Relaxed structures from a DFT study of Pb on W's site in W (Im-3m)

They can include metastable forms and reference structures, such as a clean host or a free molecule. Learned potentials proposed many of the starting structures, and made any amorphous part.

A periodic cell (PbW215), relaxed in r2SCAN:
216
Lattice="-9.507 9.507 9.507 9.507 -9.507 9.507 9.507 9.507 -9.507" pbc="T T T"
W 7.874 7.874 -7.874
W 6.333 6.333 -6.333
W 9.507 6.327 -6.327
W 6.327 9.507 -6.327
W 4.753 4.753 -4.753
W 7.923 4.753 -4.753
W 11.091 4.753 -4.753
W 4.753 7.923 -4.753
W 4.753 11.091 -4.753
W 7.921 7.921 -4.741
W 3.174 3.174 -3.174
W 6.337 3.168 -3.168
W 9.507 3.168 -3.168
W 12.677 3.168 -3.168
W 3.168 6.337 -3.168
W 6.339 6.339 -3.17
W 9.507 6.337 -3.166
W 3.168 9.507 -3.168
W 6.337 9.507 -3.166
W 3.168 12.677 -3.168
W 1.633 1.633 -1.633
W 4.766 1.586 -1.586
W 7.924 1.584 -1.584
W 11.09 1.584 -1.584
W 14.247 1.586 -1.586
W 1.586 4.766 -1.586
W 4.754 4.754 -1.584
W 7.922 4.753 -1.585
W 11.092 4.753 -1.585
W 1.584 7.924 -1.584
W 4.753 7.922 -1.585
W 7.923 7.923 -1.583
W 1.584 11.09 -1.584
W 4.753 11.092 -1.585
W 1.586 14.247 -1.586
Pb 0 0 0
W 3.167 0 0
W 6.332 0 0
W 9.507 0 0
W 12.682 0 0
W 15.847 0 0
W 0 3.167 0
W 3.18 3.18 0
W 6.341 3.17 0
W 9.507 3.169 0
W 12.673 3.17 0
W 0 6.332 0
W 3.17 6.341 0
W 6.339 6.339 0
W 9.507 6.338 0
W 0 9.507 0
W 3.169 9.507 0
W 6.338 9.507 0
W 0 12.682 0
W 3.17 12.673 0
W 0 15.847 0
W 1.633 -1.633 1.633
W 4.766 -1.586 1.586
W 7.924 -1.584 1.584
W 11.09 -1.584 1.584
W 14.247 -1.586 1.586
W -1.633 1.633 1.633
W 1.633 1.633 1.633
W 4.766 1.586 1.586
W 7.924 1.584 1.584
W 11.09 1.584 1.584
W 14.247 1.586 1.586
W -1.586 4.766 1.586
W 1.586 4.766 1.586
W 4.754 4.754 1.584
W 7.922 4.753 1.585
W 11.092 4.753 1.585
W -1.584 7.924 1.584
W 1.584 7.924 1.584
W 4.753 7.922 1.585
W 7.923 7.923 1.583
W -1.584 11.09 1.584
W 1.584 11.09 1.584
W 4.753 11.092 1.585
W -1.586 14.247 1.586
W 1.586 14.247 1.586
W 3.174 -3.174 3.174
W 6.337 -3.168 3.168
W 9.507 -3.168 3.168
W 12.677 -3.168 3.168
W 0 0 3.167
W 3.18 0 3.18
W 6.341 0 3.17
W 9.507 0 3.169
W 12.673 0 3.17
W -3.174 3.174 3.174
W 0 3.18 3.18
W 3.174 3.174 3.174
W 6.337 3.168 3.168
W 9.507 3.168 3.168
W 12.677 3.168 3.168
W -3.168 6.337 3.168
W 0 6.341 3.17
W 3.168 6.337 3.168
W 6.339 6.339 3.17
W 9.507 6.337 3.166
W -3.168 9.507 3.168
W 0 9.507 3.169
W 3.168 9.507 3.168
W 6.337 9.507 3.166
W -3.168 12.677 3.168
W 0 12.673 3.17
W 3.168 12.677 3.168
W 7.921 7.921 4.741
W 4.753 -4.753 4.753
W 7.923 -4.753 4.753
W 11.091 -4.753 4.753
W 1.586 -1.586 4.766
W 4.754 -1.584 4.754
W 7.922 -1.585 4.753
W 11.092 -1.585 4.753
W -1.586 1.586 4.766
W 1.586 1.586 4.766
W 4.754 1.584 4.754
W 7.922 1.585 4.753
W 11.092 1.585 4.753
W -4.753 4.753 4.753
W -1.584 4.754 4.754
W 1.584 4.754 4.754
W 4.753 4.753 4.753
W 7.923 4.753 4.753
W 11.091 4.753 4.753
W -4.753 7.923 4.753
W -1.585 7.922 4.753
W 1.585 7.922 4.753
W 4.753 7.923 4.753
W -4.753 11.091 4.753
W -1.585 11.092 4.753
W 1.585 11.092 4.753
W 4.753 11.091 4.753
W 6.333 -6.333 6.333
W 9.507 -6.327 6.327
W 3.168 -3.168 6.337
W 6.339 -3.17 6.339
W 9.507 -3.166 6.337
W 0 0 6.332
W 3.17 0 6.341
W 6.339 0 6.339
W 9.507 0 6.338
W -3.168 3.168 6.337
W 0 3.17 6.341
W 3.168 3.168 6.337
W 6.339 3.17 6.339
W 9.507 3.166 6.337
W -6.333 6.333 6.333
W -3.17 6.339 6.339
W 0 6.339 6.339
W 3.17 6.339 6.339
W 6.333 6.333 6.333
W 9.507 6.327 6.327
W -6.327 9.507 6.327
W -3.166 9.507 6.337
W 0 9.507 6.338
W 3.166 9.507 6.337
W 6.327 9.507 6.327
W 7.874 -7.874 7.874
W 4.753 -4.753 7.923
W 7.921 -4.741 7.921
W 1.584 -1.584 7.924
W 4.753 -1.585 7.922
W 7.923 -1.583 7.923
W -1.584 1.584 7.924
W 1.584 1.584 7.924
W 4.753 1.585 7.922
W 7.923 1.583 7.923
W 7.921 4.741 7.921
W -4.753 4.753 7.923
W -1.585 4.753 7.922
W 1.585 4.753 7.922
W 4.753 4.753 7.923
W -7.874 7.874 7.874
W -4.741 7.921 7.921
W -1.583 7.923 7.923
W 1.583 7.923 7.923
W 4.741 7.921 7.921
W 7.874 7.874 7.874
W 6.327 -6.327 9.507
W 3.168 -3.168 9.507
W 6.337 -3.166 9.507
W 0 0 9.507
W 3.169 0 9.507
W 6.338 0 9.507
W -3.168 3.168 9.507
W 0 3.169 9.507
W 3.168 3.168 9.507
W 6.337 3.166 9.507
W -6.327 6.327 9.507
W -3.166 6.337 9.507
W 0 6.338 9.507
W 3.166 6.337 9.507
W 6.327 6.327 9.507
W 4.753 -4.753 11.091
W 1.584 -1.584 11.09
W 4.753 -1.585 11.092
W -1.584 1.584 11.09
W 1.584 1.584 11.09
W 4.753 1.585 11.092
W -4.753 4.753 11.091
W -1.585 4.753 11.092
W 1.585 4.753 11.092
W 4.753 4.753 11.091
W 3.168 -3.168 12.677
W 0 0 12.682
W 3.17 0 12.673
W -3.168 3.168 12.677
W 0 3.17 12.673
W 3.168 3.168 12.677
W 1.586 -1.586 14.247
W -1.586 1.586 14.247
W 1.586 1.586 14.247
W 0 0 15.847
